Relaxed structures: amorphous SiO2/HfO2 with an oxide layer of 50% Al and 50% Sm

Each slab has the added oxide between SiO2 below and HfO2 above. Learned potentials melted, quenched and relaxed it. DFT then relaxed only its middle, for up to 12 steps.

A slab (Al4Hf24O108Si24Sm4), relaxed in r2SCAN:
164
Lattice="10.5 0 0 0 10.5 0 0 0 29" pbc="T T F"
O 8.751 1.072 5.317
O 0.899 1.515 5.434
O 9.747 3.645 5.524
O 7.981 8.925 5.594
O 6.188 0.344 5.795
O 3.649 1.097 5.849
O 9.071 6.394 5.801
Si 9.928 2.061 5.904
Si 7.746 10.481 6.034
O 7.373 4.471 6.173
Si 8.949 4.845 6.306
Si 2.13 1.106 6.432
Si 8.864 7.868 6.476
Si 5.07 1.144 6.647
O 10.311 8.581 6.555
O 5.533 2.681 6.813
O 1.906 10.106 7.009
Si 6.373 3.944 7.324
O 9.815 1.931 7.533
O 8.029 0.079 7.64
O 2.064 2.247 7.565
O 5.334 5.141 7.665
Si 0.784 9.171 7.692
O 9.45 4.824 7.863
O 8.181 7.773 7.961
O 4.922 0.519 8.147
O 1.421 7.861 8.377
Si 9.256 0.728 8.472
O 7.304 3.575 8.617
O 10.433 10.126 8.704
O 3.167 4.187 8.814
Si 4.35 5.271 8.933
Si 2.384 2.801 9.029
O 3.718 6.763 9.013
Si 8.557 4.497 9.187
Si 7.875 7.47 9.527
Si 2.32 7.301 9.552
Si 4.708 0.912 9.704
O 7.973 5.892 9.75
O 3.472 1.911 9.803
O 8.765 1.302 9.86
O 1.147 2.87 10.048
O 6.125 1.507 10.137
O 6.426 7.842 10.247
O 5.097 4.905 10.332
O 1.555 6.093 10.294
O 9.409 3.935 10.418
O 8.92 8.315 10.465
O 2.623 8.462 10.579
O 4.347 10.304 10.79
Si 7.515 1.396 10.898
Si 0.168 3.345 11.244
Si 3.479 9.28 11.671
O 7.725 10.429 11.708
Si 6.077 7.666 11.845
Si 4.869 5.001 11.933
Si 1.769 5.881 11.887
Si 8.575 9.04 11.878
O 7.719 2.48 12.001
O 0.885 4.537 12.181
O 3.326 5.484 12.216
O 4.711 8.38 12.291
O 5.933 6.155 12.419
O 10.434 2.356 12.49
O 1.161 7.092 12.693
O 7.446 8.114 12.683
O 2.344 9.725 12.704
O 5.26 3.693 12.757
O 9.861 9.378 12.769
Al 0.988 8.736 13.229
Sm 8.708 1.291 13.587
Si 5.861 3.238 14.234
O 6.36 1.694 14.255
Sm 0.597 3.691 14.48
O 7.089 4.179 14.771
O 0.937 8.442 14.989
O 3.768 9.347 14.958
O 9.466 5.373 15.104
Sm 7.188 6.54 15.13
O 0.96 0.809 15.152
O 4.577 3.51 15.205
O 1.69 5.636 15.203
O 4.525 6.487 15.156
O 9.45 2.532 15.443
O 8.521 0.103 15.574
Si 4.408 8.043 15.672
Hf 3.389 4.895 15.927
Hf 0.123 6.821 15.919
O 5.978 8.406 15.899
Sm 6.345 0.218 15.98
Hf 2.101 9.967 16.029
Al 10.03 0.761 16.249
O 2.034 3.313 16.312
O 8.787 7.573 16.437
Hf 8.299 3.793 16.624
O 7.006 2.311 17.02
O 3.359 7.998 16.965
O 7.087 5.39 17.106
O 3.325 0.433 17.333
O 0.387 9.875 17.293
O 10.25 4.328 17.528
Al 0.99 3.021 17.67
O 10.358 1.683 17.803
O 3.551 5.473 17.816
O 0.165 6.904 17.976
O 6.803 0.08 18.173
Al 8.907 7.581 18.238
O 7.084 7.484 18.646
O 8.067 3.756 18.852
Hf 3.413 7.511 18.905
Hf 6.922 2.055 18.999
O 1.731 3.718 19.132
Hf 6.869 5.413 19.098
Hf 10.436 0.074 19.173
O 5.465 3.71 19.195
Hf 0.208 5.323 19.238
O 9.007 9.04 19.243
Hf 3.453 0.072 19.26
O 2.177 8.976 19.272
O 4.826 8.921 19.372
Hf 3.639 4.433 19.502
Hf 6.87 9.246 19.532
O 8.864 6.188 19.7
O 1.703 1.014 19.818
O 8.668 1.139 19.833
O 1.979 6.217 19.836
O 4.963 6.201 19.82
O 5.173 1.164 19.857
O 3.477 5.058 21.446
O 6.978 5.06 21.444
O 10.485 5.066 21.449
O 3.478 10.31 21.441
O 6.982 10.309 21.442
O 10.477 10.315 21.444
O 3.479 2.336 21.638
O 6.981 2.336 21.638
O 10.48 2.343 21.635
O 3.479 7.585 21.64
O 6.981 7.586 21.639
O 10.481 7.591 21.637
Hf 1.728 1.225 21.924
Hf 5.229 1.223 21.925
Hf 8.731 1.223 21.927
Hf 1.729 6.473 21.932
Hf 5.229 6.472 21.929
Hf 8.732 6.474 21.928
Hf 3.479 3.808 23.029
Hf 6.98 3.807 23.027
Hf 10.481 3.809 23.03
Hf 3.481 9.059 23.026
Hf 6.982 9.058 23.027
Hf 10.481 9.061 23.028
O 1.73 5.102 23.409
O 5.228 5.1 23.402
O 8.727 5.101 23.399
O 1.728 10.353 23.396
O 5.229 10.351 23.398
O 8.728 10.352 23.402
O 1.728 2.659 23.453
O 5.23 2.659 23.452
O 8.732 2.66 23.455
O 1.73 7.913 23.456
O 5.231 7.91 23.452
O 8.732 7.91 23.455

A slab (Al4Hf24O108Si24Sm4), relaxed in r2SCAN:
164
Lattice="10.5 0 0 0 10.5 0 0 0 30" pbc="T T F"
O 8.5 3.417 5.374
O 6.526 1.433 5.893
Si 7.221 2.867 6.294
O 3.839 0.305 6.462
O 5.876 3.805 6.507
Si 9.366 3.855 6.764
Si 5.399 0.698 6.859
O 9.153 5.465 6.916
O 0.466 3.497 6.984
O 6.089 9.77 7.127
O 1.533 9.385 7.313
Si 2.679 0.043 7.61
O 8.234 2.994 7.646
O 3.312 3.668 7.607
O 7.688 7.738 7.704
O 1.906 1.447 7.842
Si 4.943 3.433 7.817
Si 1.785 3.06 7.909
O 5.182 1.82 8.049
Si 8.811 6.591 8.037
O 10.291 7.312 8.229
Si 6.584 8.789 8.294
Si 1.046 8.331 8.492
O 2.461 7.602 8.935
O 5.242 8.067 8.916
O 5.672 4.279 8.997
O 3.459 9.999 8.956
O 8.081 5.749 9.234
O 7.314 9.8 9.343
O 1.367 3.552 9.405
Si 3.756 8.474 9.488
O 0.505 9.265 9.706
Si 6.782 4.999 9.943
O 9.573 0.861 9.961
Si 8.15 0.135 10.42
Si 1.862 4.295 10.781
Si 10.399 10.214 10.818
O 7.408 3.867 10.903
O 3.285 4.842 11.006
O 0.674 5.51 11.014
O 6.051 6.024 10.992
O 3.701 8.196 11.034
O 7.276 1.246 11.178
O 8.979 9.62 11.442
Si 7.737 2.644 11.854
O 0.968 0.11 11.971
O 1.398 3.167 11.968
O 9.307 2.777 12.223
Si 0.536 6.19 12.448
Si 3.267 7.778 12.503
Si 5.931 6.367 12.557
O 9.868 7.282 12.665
Si 0.164 3.25 12.947
O 1.945 6.897 12.914
O 7.168 7.369 12.894
O 4.577 7.086 13.13
O 3.001 9.245 13.127
O 6.956 2.676 13.271
Si 1.946 10.443 13.252
O 0.13 4.894 13.455
O 2.705 1.337 13.592
O 5.96 5.099 13.581
Si 8.592 7.594 13.64
Si 6.168 3.647 14.281
O 8.646 9.02 14.407
O 0.042 2.598 14.454
O 4.735 2.94 14.623
O 1.097 9.98 14.587
Si 3.721 1.673 14.84
O 8.615 6.424 14.801
O 4.569 0.276 14.918
Sm 9.37 4.426 15.414
O 7.145 4.014 15.533
O 6.15 8.703 15.722
O 3.432 8.419 15.819
Al 1.696 8.864 15.858
Al 7.859 9.312 15.937
Si 4.717 9.503 15.927
Sm 0.039 0.955 16.087
O 2.761 2.057 16.093
O 0.827 7.338 16.162
Sm 2.865 6.016 16.38
Sm 6.788 6.385 16.402
O 8.459 0.226 16.851
O 4.851 5.415 17.041
O 1.469 4.447 17.118
O 8.431 8.103 17.07
O 1.308 9.936 17.138
Al 9.847 7.112 17.157
O 8.843 5.546 17.273
O 4.76 10.203 17.329
Al 2.238 2.75 17.624
O 0.706 1.858 18.073
O 2.999 6.403 18.713
O 3.156 1.303 18.83
O 6.634 6.422 18.793
O 10.455 6.825 18.781
O 3.097 3.804 18.898
Hf 8.159 10.362 18.944
O 6.532 1.154 18.966
O 6.651 3.941 18.999
O 6.565 9.123 18.982
Hf 4.9 5.202 19.102
O 3.102 9.2 19.124
O 10.087 9.603 19.12
Hf 1.497 10.466 19.113
O 10.096 4.149 19.186
Hf 1.35 5.246 19.302
Hf 8.306 5.164 19.307
Hf 4.852 10.446 19.263
O 8.646 1.447 20.172
Hf 6.63 2.525 20.447
Hf 3.177 2.516 20.539
Hf 10.212 2.628 20.514
O 4.838 6.635 20.549
Hf 3.096 7.773 20.497
Hf 6.622 7.798 20.471
Hf 10.146 8.024 20.479
O 8.451 6.682 20.597
O 1.329 1.414 20.651
O 4.854 1.403 20.799
O 1.378 6.66 20.781
O 4.856 3.93 20.856
O 1.472 3.964 20.938
O 1.365 9.199 20.931
O 8.31 9.193 20.895
O 8.323 3.875 20.982
O 4.908 9.137 20.957
O 3.128 2.781 22.605
O 6.624 2.785 22.608
O 10.13 2.789 22.603
O 3.13 8.033 22.596
O 6.629 8.037 22.601
O 10.129 8.038 22.604
O 3.131 0.06 22.799
O 6.631 0.064 22.793
O 10.13 0.065 22.791
O 3.129 5.307 22.792
O 6.63 5.311 22.795
O 10.128 5.316 22.802
Hf 1.376 4.197 23.087
Hf 4.879 4.192 23.086
Hf 8.38 4.199 23.089
Hf 1.379 9.447 23.082
Hf 4.881 9.446 23.083
Hf 8.38 9.448 23.083
Hf 3.13 1.53 24.189
Hf 6.63 1.53 24.189
Hf 10.131 1.532 24.185
Hf 3.13 6.78 24.18
Hf 6.63 6.783 24.184
Hf 10.13 6.786 24.189
O 1.378 0.382 24.611
O 4.883 0.383 24.61
O 8.381 0.382 24.611
O 1.376 2.824 24.561
O 4.875 2.825 24.565
O 8.382 2.824 24.559
O 1.382 5.634 24.613
O 4.88 5.634 24.606
O 8.377 5.635 24.617
O 1.382 8.076 24.555
O 4.879 8.075 24.554
O 8.379 8.077 24.557

A slab (Al4Hf24O108Si24Sm4), relaxed in r2SCAN:
164
Lattice="10.5 0 0 0 10.5 0 0 0 29" pbc="T T F"
O 1.021 2.878 5.394
O 8.848 3.365 5.374
O 9.662 0.844 5.524
O 8.934 8.699 5.521
O 3.728 3.622 5.559
O 1.872 5.429 5.581
O 8.555 5.945 5.604
O 5.6 1.878 5.862
Si 10.038 2.383 5.914
O 6.349 4.383 5.856
Si 2.183 3.877 5.989
Si 7.954 4.515 6.12
O 3.03 7.819 6.208
Si 5.149 3.364 6.308
Si 9.135 7.288 6.323
Si 8.817 10.15 6.256
O 4.617 9.996 6.376
O 7.244 10.468 6.373
Si 1.817 6.752 6.536
O 0.26 7.228 6.5
Si 5.798 0.552 6.753
Si 4.233 8.568 7.043
O 5.679 7.827 7.238
O 10.024 2.492 7.542
O 2.139 3.711 7.61
O 8.171 4.303 7.735
O 8.223 7.359 7.682
O 9.385 9.998 7.757
O 4.959 3.397 7.935
O 2.187 6.271 8.047
O 5.723 0.973 8.335
Si 6.803 7.678 8.407
Si 9.48 3.697 8.484
O 0.044 4.913 8.586
Si 1.66 4.864 8.643
O 3.749 8.803 8.557
O 1.15 9.013 8.555
Si 10.202 9.527 9.039
Si 5.254 2.318 9.086
O 6.666 6.195 9.217
Si 2.471 8.986 9.526
O 10.438 0.467 9.808
O 3.891 2.045 9.85
O 6.351 8.433 9.813
O 9.039 3.178 9.938
O 6.404 2.792 10.106
O 2.192 4.984 10.174
O 9.555 8.519 10.153
O 4.367 6.471 10.286
O 2.566 10.344 10.403
Si 5.907 6.895 10.473
O 2.203 7.75 10.543
Si 7.802 2.643 10.85
Si 2.885 6.309 10.861
Si 3.34 1.132 11.06
Si 9.795 0.749 11.222
O 8.199 1.069 11.16
O 2.325 2.212 11.76
Si 9.559 8.396 11.807
O 4.474 0.584 12.029
O 6.216 6.643 12.018
O 10.333 1.937 12.188
O 7.79 3.41 12.241
O 10.059 9.954 12.215
O 2.869 6.092 12.456
O 10.401 7.192 12.457
O 8.115 8.354 12.488
Si 1.188 2.735 12.765
O 0.749 4.253 12.999
Al 7.36 6.978 13.268
Sm 5.317 9.892 13.602
O 8.305 5.485 13.681
Si 7.669 3.929 13.767
Si 3.136 6.638 13.946
Hf 10.496 5.872 13.998
O 3.967 8.036 14.018
Sm 9.437 0.814 14.174
O 1.417 2.027 14.191
O 6.205 3.776 14.323
O 7.174 0.649 14.428
O 8.72 3.081 14.712
O 1.698 6.691 14.755
O 6.971 7.734 14.818
O 3.747 0.34 14.901
O 3.976 5.638 14.888
Al 2.087 0.743 15.109
O 0.898 9.951 15.053
O 9.793 7.072 15.533
Sm 4.859 3.914 16.013
O 0.206 4.744 15.963
Al 8.326 7.889 15.981
Sm 4.894 7.436 16.139
O 8.726 9.66 16.122
O 10.217 1.463 16.163
O 5.569 9.625 16.246
Hf 6.959 0.538 16.358
O 6.167 5.653 16.447
Hf 9.561 3.29 16.632
Al 4.195 0.304 16.674
O 5.325 1.698 16.697
O 2.368 0.882 16.922
Hf 0.118 10.06 16.85
Hf 1.079 6.398 17.036
O 2.739 7.66 17.397
O 2.469 4.915 17.538
O 8.15 1.452 17.655
O 7.907 7.478 17.664
O 8.228 4.457 17.763
O 0.096 8.312 17.86
Hf 6.612 5.758 18.316
O 4.016 10.147 18.339
O 5.139 4.361 18.545
O 10.307 2.989 18.56
O 5.272 7.29 18.556
O 0.422 0.45 18.715
O 10.472 6.021 18.788
Hf 2.415 0.787 19.023
Hf 9.161 7.844 19.203
Hf 3.56 8.114 19.18
Hf 3.326 4.511 19.25
Hf 9.107 1.175 19.363
Hf 9.343 4.457 19.463
O 8.438 9.72 19.656
O 2.649 2.665 19.78
O 8.007 6.167 19.882
O 2.783 6.33 19.907
O 8.11 2.807 19.986
O 2.321 9.559 19.987
O 3.95 0.983 21.541
O 9.197 0.98 21.522
O 3.947 4.481 21.541
O 9.197 4.475 21.526
O 3.95 7.977 21.54
O 9.197 7.98 21.524
O 1.421 0.979 21.729
O 6.668 0.976 21.725
O 1.423 4.475 21.731
O 6.668 4.478 21.719
O 1.424 7.98 21.73
O 6.669 7.976 21.716
Hf 2.539 2.727 22.027
Hf 7.786 2.727 22.004
Hf 2.54 6.228 22.024
Hf 7.788 6.227 22.004
Hf 2.538 9.73 22.023
Hf 7.786 9.726 22.003
Hf 5.204 0.975 23.123
Hf 10.445 0.977 23.112
Hf 5.205 4.476 23.12
Hf 10.449 4.474 23.114
Hf 5.206 7.974 23.119
Hf 10.449 7.978 23.111
O 1.097 2.724 23.548
O 3.91 2.731 23.5
O 6.353 2.728 23.537
O 9.155 2.726 23.479
O 1.095 6.227 23.541
O 3.909 6.228 23.5
O 6.354 6.227 23.535
O 9.156 6.228 23.478
O 1.094 9.727 23.544
O 3.909 9.73 23.495
O 6.352 9.721 23.537
O 9.153 9.732 23.477

A slab (Al4Hf24O108Si24Sm4), relaxed in r2SCAN:
164
Lattice="10.5 0 0 0 10.5 0 0 0 29" pbc="T T F"
O 0.058 4.29 5.277
O 0.013 8.662 5.269
O 8.322 10.027 5.347
O 9.067 2.102 5.385
O 1.52 6.485 5.519
O 8.272 7.332 5.542
O 2.605 4.09 5.642
O 2.578 8.879 5.608
O 6.614 1.457 5.666
O 8.034 4.657 5.739
Si 9.26 3.594 5.946
Si 9.034 8.709 5.918
Si 8.101 0.973 6.021
Si 1.323 4.971 6.016
Si 1.286 8.006 5.997
O 4.821 10.1 6.032
O 4.25 2.17 6.126
O 4.728 7.453 6.163
Si 5.319 1.043 6.522
O 4.949 4.838 6.464
Si 8.076 6.075 6.546
Si 3.943 8.838 6.459
Si 3.852 3.66 6.554
Si 5.199 6.271 7.169
O 6.773 6.34 7.43
O 9.126 8.83 7.543
O 8.233 0.871 7.644
O 9.481 3.463 7.563
O 1.112 4.947 7.644
O 9.29 6.03 7.627
O 1.049 8.034 7.609
O 3.565 8.89 8.038
O 5.707 0.946 8.112
O 3.523 3.583 8.114
Si 10.117 4.784 8.267
Si 10.39 8.672 8.545
O 4.507 6.543 8.616
Si 7.152 0.854 8.863
O 1.491 1.993 8.891
O 0.484 10.096 8.995
Si 3.97 7.915 9.268
Si 2.631 3.106 9.364
O 9.943 4.559 9.836
Si 0.804 0.882 9.877
O 7.445 2.129 9.864
O 10.171 7.816 9.893
O 7.702 10.288 9.991
O 5.111 8.691 10.14
O 1.944 4.307 10.249
O 2.808 7.504 10.312
O 3.664 2.372 10.387
O 9.922 1.348 10.562
Si 8.324 1.116 10.849
Si 0.534 4.583 11.037
O 1.902 0.581 11.061
Si 3.272 1.323 11.544
Si 10.381 7.605 11.486
Si 5.077 9.262 11.65
O 4.494 0.258 11.739
O 0.199 6.031 11.72
Si 2.671 7.465 11.944
O 1.238 8.239 12.168
O 9.037 8.162 12.183
O 0.415 3.6 12.301
O 8.077 1.21 12.392
O 6.503 9.143 12.369
O 4.028 8.289 12.489
O 2.859 6.041 12.672
O 3.097 2.078 12.971
Si 7.801 8.559 13.145
Sm 9.133 2.761 13.608
O 7.229 7.218 13.925
Sm 1.891 4.401 14.105
O 7.198 3.883 14.176
Sm 4.794 6.482 14.178
O 8.296 9.49 14.373
Al 3.623 1.602 14.548
O 4.072 4.625 14.884
O 10.362 1.261 15
O 10.236 4.158 14.998
O 2.867 7.502 15.018
O 5.151 2.209 15.136
O 2.938 0.171 15.25
Si 6.601 2.972 15.327
O 10.01 7.455 15.297
O 7.713 1.805 15.597
O 2.629 2.696 15.626
Al 1.208 7.276 15.659
Hf 8.097 7.396 15.791
Hf 8.836 0.183 15.948
Hf 1.39 1.141 16.344
Al 4.192 3.553 16.346
O 1.366 5.592 16.29
O 5.78 6.957 16.27
Sm 3.746 8.913 16.617
O 6.185 3.825 16.728
O 7.753 9.086 16.813
Hf 10.022 4.487 16.907
O 0.074 10.167 16.903
O 8.446 5.948 17.136
O 1.592 8.031 17.213
O 0.504 2.644 17.548
O 3.585 4.773 17.552
O 4.449 2.413 17.862
O 2.543 10.479 17.889
O 8.597 3.357 17.977
O 8.442 0.669 18.122
Hf 5.523 6.233 18.126
O 5.352 9.821 18.073
Hf 2.121 6.194 18.222
O 3.92 7.259 18.31
O 0.101 5.628 18.511
Hf 0.706 9.293 18.649
Hf 6.702 3.119 18.698
Hf 7.247 9.571 18.729
O 6.872 7.526 18.88
O 9.396 8.448 18.872
Al 3.566 3.659 19.038
Hf 4.066 0.703 19.087
Hf 9.722 1.98 19.081
Hf 8.88 6.521 19.271
O 5.221 4.368 19.423
O 6.13 1.284 19.538
O 0.517 0.555 19.64
O 2.848 2.187 19.742
O 7.479 4.946 19.733
O 1.606 7.808 19.734
O 2.4 4.866 19.757
O 8.228 2.352 20.552
O 0.212 2.877 20.808
O 3.254 10.45 20.846
O 10.393 6.088 20.989
O 8.238 7.184 21.084
O 8.41 10.015 21.139
O 4.821 6.398 21.2
O 5.726 9.773 21.281
Hf 1.329 4.567 21.445
Hf 6.755 1.119 21.548
Hf 1.614 1.222 21.481
Hf 6.313 4.88 21.466
O 5.618 2.958 21.621
Hf 1.221 7.829 21.703
O 0.763 9.798 21.817
O 2.641 3.118 21.972
Hf 6.892 8.302 22.228
Hf 9.312 2.803 22.391
O 7.946 4.298 22.513
O 2.257 6.024 22.451
Hf 9.101 6.111 22.608
Hf 4.1 9.938 22.684
Hf 9.485 10.082 22.85
O 6.823 6.374 22.915
O 2.804 8.352 22.91
O 0.133 1.354 23.002
O 10.409 4.492 23.034
Hf 4.111 6.611 23.015
O 8.135 1.26 23.057
Hf 4.228 2.709 23.054
O 10.184 7.771 23.094
O 2.906 1.001 23.214
O 5.419 1.019 23.174
O 5.189 8.324 23.448
O 4.558 4.659 23.529
O 7.951 9.06 23.621

A slab (Al4Hf24O108Si24Sm4), relaxed in r2SCAN:
164
Lattice="10.5 0 0 0 10.5 0 0 0 29" pbc="T T F"
O 4.976 3.59 5.345
O 7.311 4.863 5.396
O 5.118 6.359 5.405
O 5.819 0.955 5.546
O 6.064 8.851 5.457
O 8.28 0.032 5.677
O 0.345 1.408 5.723
O 8.697 2.614 5.651
O 3.318 1.573 5.823
Si 5.746 4.946 5.861
Si 4.845 2.131 6.097
Si 5.002 7.804 6.135
O 3.46 8.271 6.06
Si 6.719 10.214 6.082
Si 9.296 1.217 6.227
Si 8.514 4.124 6.208
O 9.864 5.05 6.154
Si 1.825 1.175 6.401
O 1.703 10.051 6.407
O 1.164 7.209 6.612
Si 2.095 8.552 6.887
Si 0.31 5.913 7.186
O 5.679 4.941 7.494
O 5.481 2.404 7.607
O 1.847 2.175 7.689
O 7.958 3.794 7.705
O 5.318 7.782 7.735
O 6.62 9.999 7.719
O 9.252 0.925 7.856
O 1.253 4.799 7.918
Si 6.4 3.652 8.178
O 9.771 6.56 8.211
O 2.117 8.838 8.485
Si 1.799 3.466 8.667
Si 5.643 9.071 8.668
O 8.858 8.914 8.885
O 4.357 10.012 8.986
Si 9.203 0.004 9.145
Si 9.487 7.545 9.497
Si 3.207 9.065 9.633
O 0.2 0.087 9.782
O 0.558 3.253 9.771
O 6.205 3.499 9.781
O 2.919 3.434 9.859
O 6.253 8.679 10.113
O 8.222 0.645 10.221
O 3.894 7.691 10.155
O 8.547 6.741 10.525
O 0.168 8.108 10.57
Si 0.822 9.593 10.866
O 2.418 9.717 10.862
Si 1.643 3.391 10.979
O 6.006 6.268 10.988
Si 5.289 7.699 11.003
Si 6.392 3.392 11.416
Si 7.516 5.956 11.505
O 7.719 4.37 11.593
O 1.662 4.844 11.638
Si 7.998 0.83 11.813
O 6.795 1.891 11.907
O 1.454 2.111 11.963
O 5.257 3.839 12.446
O 0.422 10.085 12.386
O 4.994 8.251 12.51
O 7.685 9.918 12.5
O 9.313 1.555 12.559
O 2.597 7.186 12.673
Si 0.4 1.226 12.842
Si 1.626 5.882 12.876
O 7.685 6.557 12.999
O 0.127 6.415 13.164
Sm 9.367 8.265 13.264
Si 3.937 7.431 13.574
O 4.646 6.088 13.948
Al 5.019 4.405 14.123
O 1.96 5.109 14.223
O 0.71 1.46 14.383
Sm 6.256 9.572 14.444
O 9.18 4.338 14.507
Al 7.863 5.489 14.489
O 3.84 8.485 14.789
O 8.56 9.436 14.908
O 6.524 4.569 15.11
O 4.057 3.444 15.212
O 8.847 6.767 15.228
Hf 0.269 5.566 15.269
Sm 9.397 2.363 15.405
O 3.013 0.443 15.509
O 6.21 0.688 15.789
O 0.867 7.369 15.806
Hf 2.596 2.288 15.865
O 0.781 3.657 15.953
Al 8.423 8.212 16.145
Al 3.034 9.344 16.137
O 6.657 8.04 16.161
Sm 5.656 3.904 17.4
O 4.351 9.266 17.439
O 4.182 2.099 17.476
O 9.886 5.652 17.549
O 9.443 8.637 17.479
O 1.887 9.115 17.453
O 9.513 2.604 17.56
Hf 5.585 0.543 17.674
O 1.752 2.242 17.698
O 1.887 5.619 17.672
O 4.728 5.976 17.69
Hf 0.759 7.453 17.828
Hf 5.721 7.703 17.987
Hf 0.684 3.933 18.07
O 6.819 1.945 18.25
O 6.809 9.612 18.47
O 7.444 4.312 18.767
O 7.4 7.215 18.938
Hf 8.463 2.397 19.203
Hf 3.287 5.694 19.211
Hf 8.69 5.733 19.227
Hf 8.577 9.162 19.231
Hf 3.083 2.133 19.29
Hf 3.043 9.338 19.272
O 2.106 7.484 19.41
O 2.025 0.457 19.622
O 4.579 0.487 19.611
O 9.277 0.511 19.573
O 2.057 3.963 19.566
O 4.57 3.985 19.586
O 9.856 3.984 19.73
O 9.908 7.508 19.69
O 4.62 7.63 19.709
O 3.42 5.744 21.348
O 8.667 5.749 21.348
O 3.417 9.26 21.346
O 8.666 9.259 21.344
O 8.669 2.247 21.353
O 3.418 2.251 21.353
O 5.943 2.246 21.542
O 0.69 5.746 21.545
O 5.941 5.742 21.549
O 5.94 9.245 21.545
O 0.691 9.25 21.542
O 0.693 2.249 21.552
Hf 4.824 0.496 21.834
Hf 10.075 0.499 21.837
Hf 4.825 3.992 21.839
Hf 10.077 3.995 21.84
Hf 4.83 7.494 21.835
Hf 10.078 7.499 21.832
Hf 2.161 2.247 22.939
Hf 7.408 2.243 22.935
Hf 2.163 5.746 22.931
Hf 7.413 5.743 22.934
Hf 7.413 9.248 22.931
Hf 2.162 9.251 22.929
O 3.451 0.499 23.308
O 8.7 0.495 23.309
O 3.453 3.998 23.312
O 8.7 3.998 23.308
O 3.454 7.5 23.301
O 8.705 7.5 23.301
O 1.009 0.496 23.363
O 6.257 0.496 23.36
O 1.012 4 23.366
O 6.261 3.991 23.364
O 1.016 7.499 23.354
O 6.266 7.494 23.36

A slab (Al4Hf24O108Si24Sm4), relaxed in r2SCAN:
164
Lattice="10.5 0 0 0 10.5 0 0 0 30" pbc="T T F"
O 4.485 0.013 5.26
O 4.401 7.62 5.323
O 4.502 2.638 5.806
O 2.312 8.982 5.9
Si 3.951 9.093 5.859
O 3.802 5.15 6.002
Si 5.057 1.201 6.257
O 6.688 1.162 6.422
O 2.048 3.235 6.634
Si 4.222 6.594 6.603
Si 3.596 3.694 6.651
O 0.42 6.954 7.037
Si 1.615 8.083 7.109
O 8.996 0.065 7.309
O 10.227 4.294 7.26
O 5.656 6.439 7.346
O 4.698 9.013 7.323
O 8.428 6.353 7.535
O 2.917 7.122 7.518
Si 7.608 0.792 7.738
Si 0.862 3.185 7.735
O 4.47 0.941 7.774
Si 9.959 5.845 7.776
O 0.477 1.61 7.918
O 0.916 9.347 7.91
Si 10.395 0.1 8.171
O 4.059 3.789 8.198
Si 6.963 6.134 8.238
O 6.933 4.547 8.528
Si 5.059 10.08 8.47
O 8.03 2.126 8.61
O 6.671 10.283 8.637
O 1.39 3.783 9.161
O 10.197 5.813 9.365
Si 7.265 3.261 9.463
O 6.777 6.983 9.611
Si 4.32 3.144 9.669
O 5.834 2.576 9.8
O 4.33 9.707 9.794
O 10.038 10.46 9.76
O 3.341 1.958 10.217
Si 0.777 4.926 10.192
O 8.15 3.687 10.746
O 4.269 4.401 10.706
O 1.904 5.979 10.666
O 0.878 8.453 10.789
Si 0.302 9.941 11.079
Si 6.684 7.234 11.183
O 3.465 7.935 11.279
Si 4.427 9.212 11.325
Si 1.963 7.407 11.404
O 1.523 0.429 11.472
O 0.05 4.369 11.516
Si 2.945 1.205 11.607
O 5.921 8.628 11.596
O 8.086 7.306 11.922
Si 9.24 3.505 11.972
O 5.776 6.106 12.021
O 4.025 0.076 12.091
O 9.73 1.985 12.081
Si 4.998 4.652 12.114
O 9.707 9.785 12.356
O 6.032 3.521 12.559
O 2.904 2.326 12.755
O 1.701 7.337 12.963
Al 8.861 8.32 13.098
Al 9.319 0.874 13.313
O 3.909 4.697 13.35
O 8.657 3.962 13.447
O 7.695 1.27 13.875
Si 3.461 3.225 13.976
O 9.822 7.216 14.041
O 4.212 8.588 13.98
Sm 5.971 7.319 14.208
Hf 6.854 3.028 14.305
Si 0.924 7.192 14.338
O 7.673 8.765 14.278
O 4.795 2.599 14.712
O 10.029 0.59 14.866
O 1.1 5.705 14.906
O 2.322 3.299 15.088
O 3.223 0.503 15.235
Si 4.028 9.59 15.205
O 6.909 4.85 15.315
O 1.333 8.298 15.409
Sm 9.24 5.282 15.498
O 5.519 10.211 15.614
Sm 7.901 10.42 15.858
Al 4.881 1.346 16.045
Sm 1.208 1.437 16.097
O 6.631 1.973 16.311
O 5.638 7.066 16.303
O 0.037 3.782 16.419
Hf 1.902 4.775 16.535
O 3.555 8.788 16.558
O 3.817 4.834 17.056
Hf 6.479 5.349 17.324
O 8.224 6.399 17.386
Hf 1.516 8.231 17.395
O 9.928 8.715 17.516
O 0.814 6.307 17.605
Al 4.743 7.862 17.635
O 10.128 1.429 17.704
O 4.089 1.46 17.661
O 8.259 3.816 17.69
O 1.863 3.236 17.894
O 1.618 10.218 17.946
O 7.768 0.203 18.141
Hf 7.255 2.197 18.432
Hf 10.203 3.351 18.51
O 5.82 3.722 18.477
O 5.32 9.387 18.477
Hf 3.815 3.417 18.615
O 5.503 6.545 18.646
O 3.199 7.977 18.712
Hf 3.463 10.23 18.798
Hf 9.535 6.929 18.902
Hf 9.938 10.259 18.871
O 9.874 5.132 19.686
O 8.861 2.224 19.776
O 0.204 8.25 19.849
O 6.097 1.361 19.977
O 3.376 4.857 20.002
Hf 6.554 9.845 20.023
O 0.83 3.078 20.225
O 8.489 9.564 20.203
O 3.621 2.326 20.365
Hf 4.451 6.583 20.373
O 0.494 0.273 20.525
O 3.323 10.25 20.708
O 8.601 6.991 20.876
O 5.976 8.044 20.857
Hf 10.118 1.907 21.43
O 3.007 7.362 21.351
Hf 2.348 3.644 21.494
Hf 5.011 1.825 21.799
Hf 9.783 5.44 21.81
O 5.567 5.686 21.805
Hf 9.697 8.836 21.77
O 5.834 10.324 21.958
O 1.29 5.194 22.103
Hf 2.193 0.103 22.338
O 9.383 3.528 22.384
Hf 7.055 7.146 22.419
O 9.341 0.36 22.481
O 1.441 2.031 22.51
O 4.075 3.655 22.612
O 0.907 9.158 22.642
O 6.863 2.235 22.676
O 10.321 7.069 22.889
Hf 1.912 7.227 22.893
O 7.997 8.826 23.037
O 8.119 5.568 23.125
O 3.909 0.846 23.162
Hf 7.631 0.484 23.596
Hf 4.716 5.368 23.635
O 3.029 8.96 23.593
Hf 4.949 9.411 23.575
O 5.514 7.439 23.745
Hf 7.755 3.611 23.81
O 2.962 6.1 24.137
O 6.101 4.37 24.609
O 8.354 1.955 24.715
O 6.189 10.292 24.766
